Relaxed structures: I4/mmm Ba2ZrO4(110) on P4/mmm K2PdCl4(100)

3 cells of Ba2ZrO4(110) on 4 of K2PdCl4(100), with [1-1-1] along [010]; the film is strained by −1.1% and −4.6% in the plane and +2.2% along its normal. The learned potential PET-MAD placed the film on the substrate, for up to three pairs of terminations. DFT then relaxed up to 6 Å on each side of the interface, with the rest of the substrate held and the rest of the film rigid, and the same atoms of each slab alone.

The interface (42 Ba, 48 Cl, 24 K, 84 O, 12 Pd and 21 Zr atoms), relaxed in r2SCAN+rVV10:
231
Lattice="0 7.0043 0 -16.0445 0 0 0 0 56" pbc="T T F"
K -10.03 0 6.871
K -2.008 0 6.871
Cl -12.031 1.66 8.36
Cl -8.023 1.656 8.359
Cl -4.009 1.66 8.36
Cl -0.001 1.656 8.359
Cl -8.03 5.348 8.358
Cl -0.008 5.348 8.358
Cl -12.04 5.352 8.356
Cl -4.018 5.352 8.356
Pd -16.029 0.001 9.985
Pd -12.047 0.002 9.985
Pd -8.006 0.001 9.985
Pd -4.025 0.002 9.985
K -14.039 3.504 9.975
K -6.017 3.504 9.975
K -10.031 3.506 10.055
K -2.009 3.506 10.055
Cl -16.029 1.637 11.63
Cl -12.047 1.638 11.631
Cl -8.007 1.637 11.63
Cl -4.025 1.638 11.631
Cl -16.03 5.367 11.631
Cl -12.049 5.368 11.631
Cl -8.008 5.367 11.631
Cl -4.026 5.368 11.631
K -14.039 0 13.483
K -10.028 0 13.483
K -6.017 0 13.483
K -2.006 0 13.483
Cl -12.033 1.637 15.348
Cl -8.022 1.637 15.348
Cl -4.011 1.637 15.348
Cl 0 1.637 15.348
Cl -12.033 5.367 15.348
Cl -8.022 5.367 15.348
Cl -4.011 5.367 15.348
Cl 0 5.367 15.348
Pd -12.033 0 16.985
Pd -8.022 0 16.985
Pd -4.011 0 16.985
Pd 0 0 16.985
K -14.039 3.502 16.985
K -10.028 3.502 16.985
K -6.017 3.502 16.985
K -2.006 3.502 16.985
Cl -12.033 1.637 18.622
Cl -8.022 1.637 18.622
Cl -4.011 1.637 18.622
Cl 0 1.637 18.622
Cl -12.033 5.367 18.622
Cl -8.022 5.367 18.622
Cl -4.011 5.367 18.622
Cl 0 5.367 18.622
K -14.039 0 20.487
K -10.028 0 20.487
K -6.017 0 20.487
K -2.006 0 20.487
Cl -4.021 1.611 22.245
Cl -4.03 5.327 22.222
Cl -15.983 1.707 22.3
Cl -16.009 5.44 22.332
Cl -8.035 1.605 22.366
Cl -8.062 5.332 22.362
Cl -12.061 1.643 22.479
Cl -12.03 5.401 22.507
K -1.974 3.523 23.716
Pd -0.122 0.079 23.95
K -6.014 3.487 23.941
Pd -3.897 6.957 23.856
Pd -8.088 6.971 23.997
K -10.084 3.483 24.066
Pd -11.981 0.037 24.152
K -14.042 3.589 24.167
Cl -3.874 1.652 25.439
Cl -3.808 5.261 25.445
Cl -8.042 1.627 25.614
Cl -0.221 1.76 25.577
Cl -8.16 5.318 25.64
Cl -0.243 5.433 25.551
Cl -11.96 1.67 25.79
Cl -11.922 5.445 25.84
K -5.852 6.827 26.811
K -14.332 0.042 27.107
Ba -9.561 0.201 28.148
Ba -2.307 1.859 28.301
O -9.528 2.6 28.727
O -4.268 0.388 28.751
O -14.795 5.121 28.817
O -7.139 6.727 29.128
O -0.225 0.662 29.188
O -12.428 1.772 29.375
O -1.601 4.184 29.377
O -5.5 3.036 29.602
O -10.675 5.212 29.582
Zr -11.067 3.21 29.795
Zr -0.391 5.749 29.79
Zr -5.813 1.068 29.887
Ba -14.757 2.805 29.886
Ba -7.83 4.12 29.904
Ba -3.933 5.135 29.949
Ba -12.911 6.31 30.106
O -12.655 3.941 31.331
O -7.212 1.61 31.443
O -1.872 6.32 31.365
O -4.769 0.37 31.486
O -10.082 2.788 31.482
O -15.348 5.276 31.46
Zr -8.604 2.152 32.814
O -14.844 2.7 32.788
O -7.827 4.125 32.762
O -13.104 6.462 32.822
Zr -3.225 6.947 32.816
Ba -1.391 4.046 32.92
Zr -13.943 4.557 32.862
O -4.051 5.005 32.89
Ba -10.475 5.098 32.903
Ba -15.919 0.451 32.981
Ba -12.023 1.709 33.002
Ba -5.176 2.773 32.962
Ba -6.713 6.359 33.034
O -9.469 0.335 33.148
O -2.454 1.809 33.069
O -4.596 0.498 34.403
O -7.272 1.666 34.403
O -9.944 2.833 34.403
O -12.62 4 34.403
O -15.293 5.167 34.403
O -1.924 6.335 34.403
Ba -9.383 0.533 35.914
O -15.798 0.637 35.913
Zr -5.935 1.081 35.913
O -12.118 1.527 35.914
Ba -2.486 1.628 35.914
Ba -14.731 2.868 35.914
O -5.101 2.971 35.913
Zr -11.283 3.416 35.913
O -1.422 3.861 35.914
Ba -7.834 3.963 35.914
Ba -4.035 5.203 35.914
O -10.45 5.306 35.913
Zr -0.587 5.75 35.913
O -6.77 6.196 35.914
Ba -13.182 6.298 35.914
O -4.598 0.498 37.424
O -7.27 1.665 37.424
O -9.946 2.833 37.424
O -12.618 4 37.424
O -15.294 5.168 37.424
O -1.922 6.335 37.424
O -9.444 0.359 38.935
Ba -15.856 0.461 38.935
Ba -12.057 1.7 38.935
O -2.427 1.804 38.934
Zr -8.609 2.248 38.934
O -14.793 2.694 38.935
Ba -5.16 2.795 38.935
Ba -1.361 4.035 38.935
O -7.775 4.139 38.934
Zr -13.957 4.583 38.934
O -4.096 5.029 38.935
Ba -10.508 5.13 38.935
Ba -6.709 6.37 38.935
O -13.124 6.474 38.934
Zr -3.261 6.918 38.934
O -4.596 0.498 40.446
O -7.272 1.666 40.446
O -9.944 2.833 40.446
O -12.62 4 40.446
O -15.293 5.167 40.446
O -1.924 6.335 40.446
Ba -9.383 0.533 41.956
O -15.798 0.637 41.956
Zr -5.935 1.081 41.956
O -12.118 1.527 41.956
Ba -2.486 1.628 41.956
Ba -14.731 2.868 41.956
O -5.101 2.971 41.956
Zr -11.283 3.416 41.956
O -1.422 3.861 41.956
Ba -7.834 3.963 41.956
Ba -4.035 5.203 41.956
O -10.45 5.306 41.956
Zr -0.587 5.75 41.956
O -6.77 6.196 41.956
Ba -13.182 6.298 41.956
O -4.598 0.498 43.467
O -7.27 1.665 43.467
O -9.946 2.833 43.467
O -12.618 4 43.467
O -15.294 5.168 43.467
O -1.922 6.335 43.467
Ba -15.864 0.444 44.955
O -9.482 0.364 45.019
Ba -12.044 1.717 44.959
O -2.457 1.83 45.02
Zr -8.572 2.232 45.013
O -14.83 2.698 45.019
Ba -5.168 2.779 44.955
Ba -1.348 4.052 44.959
O -7.805 4.165 45.02
Zr -13.921 4.567 45.013
O -4.133 5.033 45.019
Ba -10.516 5.114 44.955
Ba -6.696 6.387 44.959
O -13.153 6.5 45.02
Zr -3.224 6.902 45.013
O -4.664 0.521 46.406
O -10.012 2.856 46.406
O -15.36 5.191 46.406
O -7.297 1.676 46.514
O -12.645 4.011 46.514
O -1.948 6.346 46.514
Ba -9.307 0.409 47.999
Ba -2.346 1.658 47.997
Ba -14.655 2.744 47.999
Ba -7.695 3.993 47.997
Ba -3.959 5.078 47.999
Ba -13.043 6.328 47.997
Zr -5.677 0.972 48.065
Zr -11.025 3.307 48.065
Zr -0.328 5.641 48.065
O -0.02 0.633 48.166
O -12.306 1.747 48.188
O -5.368 2.967 48.166
O -1.609 4.081 48.188
O -10.716 5.302 48.166
O -6.958 6.416 48.188
O -4.185 0.322 49.143
O -9.533 2.657 49.143
O -14.881 4.991 49.143

The strained slab of I4/mmm Ba2ZrO4(110) alone (42 Ba, 84 O and 21 Zr atoms), relaxed in r2SCAN+rVV10:
147
Lattice="0 7.0043 0 -16.0445 0 0 0 0 33.6" pbc="T T F"
O -4.219 0.378 6.599
O -9.569 2.72 6.597
O -14.915 5.049 6.599
O -12.345 1.766 7.465
O -1.648 4.1 7.473
O -6.999 6.437 7.463
Ba -9.335 0.44 7.678
O -0.036 0.647 7.69
Zr -5.726 0.981 7.688
Ba -14.683 2.772 7.682
O -5.385 2.981 7.692
Zr -11.075 3.317 7.69
Ba -3.987 5.106 7.686
O -10.73 5.318 7.703
Zr -0.377 5.651 7.689
Ba -2.388 1.682 7.769
Ba -7.736 4.019 7.768
Ba -13.085 6.353 7.771
O -7.345 1.629 9.219
O -12.694 3.964 9.219
O -1.995 6.302 9.219
O -4.726 0.451 9.334
O -10.075 2.782 9.333
O -15.42 5.124 9.334
O -2.498 1.821 10.654
Zr -8.611 2.219 10.725
O -7.846 4.155 10.651
Zr -13.959 4.554 10.726
O -13.192 6.49 10.653
Zr -3.263 6.889 10.726
Ba -15.9 0.44 10.755
O -9.496 0.351 10.807
Ba -12.08 1.713 10.813
O -14.848 2.688 10.802
Ba -5.203 2.774 10.754
Ba -1.384 4.049 10.81
O -4.148 5.021 10.801
Ba -10.551 5.11 10.752
Ba -6.734 6.383 10.812
O -4.619 0.518 12.27
O -7.294 1.686 12.27
O -9.967 2.853 12.27
O -12.643 4.021 12.27
O -15.315 5.188 12.27
O -1.946 6.355 12.27
Ba -9.405 0.553 13.78
O -15.82 0.657 13.78
Zr -5.957 1.101 13.78
O -12.141 1.547 13.78
Ba -2.508 1.648 13.78
Ba -14.754 2.888 13.78
O -5.124 2.992 13.78
Zr -11.305 3.436 13.78
O -1.444 3.882 13.78
Ba -7.856 3.983 13.78
Ba -4.057 5.223 13.78
O -10.472 5.326 13.78
Zr -0.609 5.77 13.78
O -6.793 6.216 13.78
Ba -13.204 6.318 13.78
O -4.62 0.518 15.291
O -7.293 1.685 15.291
O -9.969 2.853 15.291
O -12.641 4.02 15.291
O -15.317 5.188 15.291
O -1.944 6.355 15.291
O -9.467 0.38 16.802
Ba -15.878 0.481 16.802
Ba -12.079 1.721 16.802
O -2.45 1.824 16.801
Zr -8.631 2.268 16.801
O -14.815 2.714 16.802
Ba -5.182 2.816 16.802
Ba -1.383 4.055 16.802
O -7.798 4.159 16.801
Zr -13.979 4.603 16.801
O -4.119 5.049 16.802
Ba -10.53 5.15 16.802
Ba -6.731 6.39 16.802
O -13.146 6.494 16.801
Zr -3.283 6.938 16.801
O -4.619 0.518 18.312
O -7.294 1.686 18.312
O -9.967 2.853 18.312
O -12.643 4.021 18.312
O -15.315 5.188 18.312
O -1.946 6.355 18.312
Ba -9.405 0.553 19.823
O -15.82 0.657 19.822
Zr -5.957 1.101 19.822
O -12.141 1.547 19.823
Ba -2.508 1.648 19.823
Ba -14.754 2.888 19.823
O -5.124 2.992 19.822
Zr -11.305 3.436 19.822
O -1.444 3.882 19.823
Ba -7.856 3.983 19.823
Ba -4.057 5.223 19.823
O -10.472 5.326 19.822
Zr -0.609 5.77 19.822
O -6.793 6.216 19.823
Ba -13.204 6.318 19.823
O -4.62 0.518 21.334
O -7.293 1.685 21.334
O -9.969 2.853 21.334
O -12.641 4.02 21.334
O -15.317 5.188 21.334
O -1.944 6.355 21.334
Ba -15.886 0.464 22.822
Ba -12.067 1.737 22.825
Ba -5.19 2.799 22.822
Ba -1.37 4.072 22.825
Ba -10.538 5.134 22.822
Ba -6.719 6.407 22.825
O -9.504 0.384 22.886
O -2.479 1.85 22.887
Zr -8.595 2.252 22.88
O -14.852 2.719 22.886
O -7.827 4.185 22.887
Zr -13.943 4.587 22.88
O -4.156 5.053 22.886
O -13.175 6.52 22.887
Zr -3.247 6.922 22.88
O -4.686 0.541 24.272
O -10.034 2.876 24.272
O -15.383 5.211 24.272
O -7.319 1.697 24.381
O -12.667 4.031 24.381
O -1.971 6.366 24.381
Ba -9.329 0.429 25.866
Zr -5.699 0.992 25.932
Ba -2.369 1.678 25.864
Ba -14.677 2.764 25.866
Zr -11.047 3.327 25.932
Ba -7.717 4.013 25.864
Ba -3.981 5.099 25.866
Zr -0.351 5.662 25.932
Ba -13.065 6.348 25.864
O -0.042 0.653 26.032
O -5.391 2.988 26.032
O -10.739 5.322 26.032
O -12.328 1.767 26.055
O -1.632 4.102 26.055
O -6.98 6.436 26.055
O -4.207 0.342 27.01
O -9.555 2.677 27.01
O -14.903 5.012 27.01
